Relaxed surfaces of Ac2Te3O12 (C2/c)

Miller indices refer to the conventional cell with roughly a = 8.2 Å, b = 12.0 Å, c = 11.9 Å, beta = 109.5°. A slab's termination, or an adsorbate's site, needn't be the most stable one. Unless it was free, the lattice is the bulk crystal's, which may come from another functional.

A (010) slab (8 Ac, 48 O and 12 Te atoms), relaxed in r2SCAN:
68
Lattice="8.2361 0 0 4.1391 11.2761 0 0 0 26.9909" pbc="T T F"
O 5.333 6.334 8.038
O 4.994 10.58 8.038
O 4.106 1.654 8.071
O 2.081 3.984 8.071
O 8.438 6.751 8.199
O 10.125 10.163 8.199
Te 3.094 2.819 9.026
Te 6.849 6.475 9.047
Te 11.714 10.439 9.047
Ac 2.878 6.385 9.076
Ac 7.449 10.529 9.076
O 6.655 8.155 9.853
O 3.672 8.76 9.853
O 2.29 1.486 10.018
O 3.897 4.152 10.018
O 7.444 0.555 10.19
O 6.979 5.083 10.19
O 9.714 6.348 11.012
O 4.652 6.716 10.976
O 5.675 10.198 10.976
O 8.848 10.566 11.012
O 5.125 2.056 11.44
O 9.299 3.582 11.44
Te 5.163 8.457 11.532
Ac 0.823 1.227 12.116
Ac 5.364 4.411 12.116
Te 5.088 0.469 12.341
Te 9.336 5.169 12.341
O 6.518 8.045 12.699
O 3.809 8.87 12.699
O 6.812 0.448 12.976
O 7.612 5.19 12.976
O 3.396 0.93 13.168
O 2.791 4.708 13.168
O 9.584 6.568 13.823
O 8.979 10.346 13.823
O 4.763 6.086 14.015
O 5.564 10.828 14.015
O 8.566 2.407 14.292
O 5.857 3.232 14.292
Te 3.039 6.107 14.65
Te 7.287 10.807 14.65
Ac 7.011 6.865 14.874
Ac 11.552 10.049 14.874
Te 7.212 2.819 15.459
O 3.077 7.694 15.551
O 7.25 9.22 15.551
O 3.527 0.71 15.978
O 6.7 1.078 16.015
O 7.723 4.56 16.015
O 2.661 4.928 15.978
O 5.396 6.193 16.801
O 4.931 10.721 16.801
O 8.478 7.124 16.973
O 10.085 9.791 16.973
O 8.703 2.517 17.138
O 5.72 3.122 17.138
Ac 4.927 0.747 17.915
Te 0.662 0.837 17.944
Te 5.526 4.801 17.944
Ac 9.497 4.891 17.915
Te 9.281 8.457 17.965
O 2.251 1.113 18.792
O 3.937 4.525 18.792
O 10.294 7.292 18.92
O 8.269 9.622 18.92
O 7.381 0.696 18.953
O 7.042 4.942 18.953

A (110) slab (8 Ac, 48 O and 12 Te atoms), relaxed in r2SCAN with the first 24 atoms held:
68
Lattice="7.2576 0 0 -2.3246 11.7699 0 0 0 28.5049" pbc="T T F"
Te 0.695 4.628 11.867
O 2.969 1.034 12.243
O 2.326 4.056 12.389
O 5.423 8.106 12.582
Te 4.173 6.808 12.71
Ac 0.639 8.47 12.85
O 0.086 0.53 13.225
O 0.177 5.805 13.178
O 4.802 2.048 13.694
Te 3.406 0.542 13.984
O 0.346 10.631 13.953
O 3.013 7.809 14.108
O 4.505 5.905 14.397
Te 6.436 1.402 14.521
O -0.087 3.083 14.552
O 2.715 11.666 14.811
O 2.499 1.414 15.28
O 0.083 7.909 15.327
Ac -0.379 5.244 15.654
Te 3.344 6.906 15.795
O 2.095 5.608 15.923
O 5.191 9.658 16.116
O 6.873 0.91 16.262
Te -0.436 9.086 16.638
O 2.124 2.352 6.825
O -0.218 8.346 7.795
O 2.349 5.183 7.924
Te 2.674 3.397 8.151
O 4.404 3.323 8.745
O 2.574 9.804 8.854
Ac 2.083 7.296 9.1
Te -1.259 8.73 9.225
O 4.604 7.573 9.332
O 2.931 0.062 9.621
O -1.901 10.381 9.65
O 1.918 2.877 9.791
Te 2.166 11.049 10.1
O 5.615 0.727 10.313
O 0.667 5.6 10.346
O 0.11 8.491 10.449
Ac 0.85 0.813 10.819
Ac 4.34 3.057 11.217
O -0.368 3.152 11.595
O 4.848 5.397 11.749
O 2.673 7.143 11.652
O 2.141 10.244 11.725
O 5.377 3.47 16.78
O 2.67 8.317 16.756
O 4.844 6.571 16.853
O 0.628 10.562 16.91
Ac 3.178 10.657 17.288
Ac 1.734 1.131 17.686
O 0.15 5.222 18.056
O 4.227 1.216 18.192
O -0.407 8.114 18.159
Te 5.352 2.665 18.405
O -1.658 10.837 18.714
O -0.346 1.882 18.884
O 2.16 3.333 18.855
O 2.913 6.14 19.173
Te 1.519 4.983 19.28
Ac 5.434 6.418 19.405
O 4.943 3.91 19.651
O 3.113 10.391 19.76
Te 4.843 10.317 20.354
O 5.168 8.531 20.581
O 0.477 5.368 20.71
O -1.864 11.362 21.68

A (11-1) slab (8 Ac, 48 O and 12 Te atoms), relaxed in r2SCAN:
68
Lattice="7.2576 0 0 2.3486 11.7799 0 0 0 28.765" pbc="T T F"
O 5.836 10.03 7.958
O 2.92 9.503 8.085
O 4.728 7.184 8.261
O 2.092 5.311 8.438
Te 4.553 8.949 8.658
O 7.669 7.985 8.767
Ac 8.089 10.457 9.031
O 7.298 0.56 9.245
Te 8.304 6.418 9.417
Ac 4.371 5.282 9.903
O 2.126 1.861 10.129
O 6.876 5.538 10.101
O 4.614 2.884 10.207
O 4.598 9.097 10.473
O 4.495 0.059 10.556
O 2.39 6.979 10.557
Te 0.716 0.702 10.942
Te 3.725 1.585 11.145
O 2.35 10.791 11.398
O 2.813 4.436 11.77
O 7.035 1.938 11.866
O 2.257 0.465 12.145
O 4.792 6.606 12.117
O 7.556 8.025 12.281
Ac 2.907 8.562 12.367
O 4.21 2.058 12.881
O 7.052 5.291 13.116
Te 6.326 6.974 13.103
Te 2.854 4.695 13.557
O 5.138 8.583 13.735
Ac 6.468 3.035 13.953
O 2.334 6.396 14.026
O 1.785 3.392 14.277
O 4.474 4.539 14.343
O 7.221 11.166 14.422
O 0.304 0.533 14.488
O 2.104 9.309 14.739
Ac 2.879 0.889 14.812
O 6.557 7.121 15.03
Te 8.841 11.01 15.208
O 4.643 10.413 15.649
Te 5.369 8.731 15.662
O 5.136 1.866 15.884
Ac 1.531 7.143 16.398
O 4.139 7.679 16.484
O 7.09 3.46 16.62
O 6.903 9.098 16.648
O 2.311 1.986 16.899
O 8.882 11.268 16.995
O 2.088 4.913 17.367
Te 5.622 2.339 17.62
Te 1.373 3.222 17.823
O 4.852 3.866 18.209
O 2.047 8.726 18.208
O 7.097 6.607 18.292
O 4.732 1.041 18.558
O 7.221 2.064 18.636
O 4.819 10.167 18.664
Ac 7.324 10.422 18.862
Te 3.391 9.286 19.348
O 2.048 3.364 19.52
Ac 3.606 5.247 19.734
O 4.026 7.72 19.998
Te 7.142 6.755 20.107
O 2.346 10.394 20.327
O 6.967 8.52 20.504
O 1.517 6.202 20.68
O 5.859 5.674 20.807

A (111) slab (12 Ac, 72 O and 18 Te atoms), relaxed in r2SCAN with the first 50 atoms held:
102
Lattice="7.2576 0 0 0.2597 15.175 0 0 0 31.527" pbc="T T F"
Te 5.928 11.51 12.139
O 2.667 12.617 12.145
Te 0.695 6.595 12.654
Te 3.406 1.995 12.817
O 2.326 5.854 12.88
O 4.857 7.352 12.874
O 0.206 10.826 12.939
O 4.802 3.481 13.2
O 5.04 1.058 13.288
O 2.639 8.888 13.548
O 5.245 12.361 13.613
O 0.518 13.86 13.607
Te 6.436 2.543 13.67
Te 2.149 13.119 13.834
O 0.177 7.097 14.342
Te 4.173 8.204 14.349
O 2.499 2.229 14.362
O 7.171 4.049 14.419
O 3.192 14.341 14.723
O 5.423 9.432 14.789
O 2.188 11.645 14.875
O 6.873 1.353 15.033
Ac 5.757 14.214 15.122
Ac 0.639 9.646 15.187
O 4.505 6.665 15.487
O 3.013 8.51 16.04
Ac 6.878 5.53 16.34
Ac 1.76 0.962 16.405
O 0.644 13.822 16.494
O 5.329 3.53 16.652
O 2.095 5.744 16.738
O 4.326 0.834 16.804
O 0.346 11.126 17.108
Te 3.344 6.972 17.178
O 7.34 8.078 17.185
O 5.019 12.946 17.165
Te 5.369 2.056 17.693
O 7 1.315 17.92
O 2.272 2.814 17.914
Te 1.081 12.632 17.857
O 4.879 6.287 17.979
O 2.477 14.118 18.239
O 2.715 11.694 18.327
O 7.312 4.349 18.588
O 5.191 9.321 18.647
O 2.661 7.823 18.653
Te 4.112 13.18 18.71
Te 6.822 8.58 18.873
O 4.85 2.558 19.381
Te 1.589 3.665 19.388
O 2.047 6.554 7.095
Te 4.462 2.601 8.436
O 2.789 3.339 8.701
Te 2.672 6.919 8.723
O 0.982 0.125 8.845
O 0.326 1.207 8.769
O 4.408 6.517 9.141
O 4.207 0.937 9.236
O 2.452 8.65 9.266
O 2.033 12.235 9.259
Te 0.217 12.721 9.39
O 5.489 3.515 9.747
O 1.899 5.847 10.045
Ac 0.797 3.536 10.136
Ac 3.445 14.178 10.244
O 0.727 14.279 10.381
O 7.228 11.181 10.515
O 5.589 12.972 10.939
Ac 2.213 10.057 11.251
Ac 4.339 5.397 11.394
O 2.888 3.203 11.525
O 0.658 8.109 11.673
O 4.689 10.28 11.651
O 6.889 5.359 11.791
O 2.72 0.485 12.041
O 0.097 2.271 12.14
O 7.421 12.904 19.387
O 4.798 14.69 19.486
O 0.628 9.816 19.736
O 2.828 4.895 19.876
O 6.86 7.066 19.854
O 4.63 11.972 20.002
Ac 3.178 9.778 20.133
Ac 5.305 5.118 20.276
O 1.928 2.204 20.588
O 0.289 3.995 21.012
O 6.791 0.896 21.146
Ac 4.072 0.997 21.283
Ac 6.721 11.639 21.391
O 5.618 9.328 21.482
O 2.029 11.661 21.78
Te 0.043 2.454 22.137
O 5.484 2.94 22.268
O 5.065 6.525 22.261
O 3.31 14.238 22.291
O 3.109 8.658 22.386
O 6.535 15.05 22.682
Te 4.846 8.256 22.804
O 4.729 11.837 22.826
O 7.192 13.968 22.758
Te 3.056 12.574 23.091
O 5.47 8.621 24.432
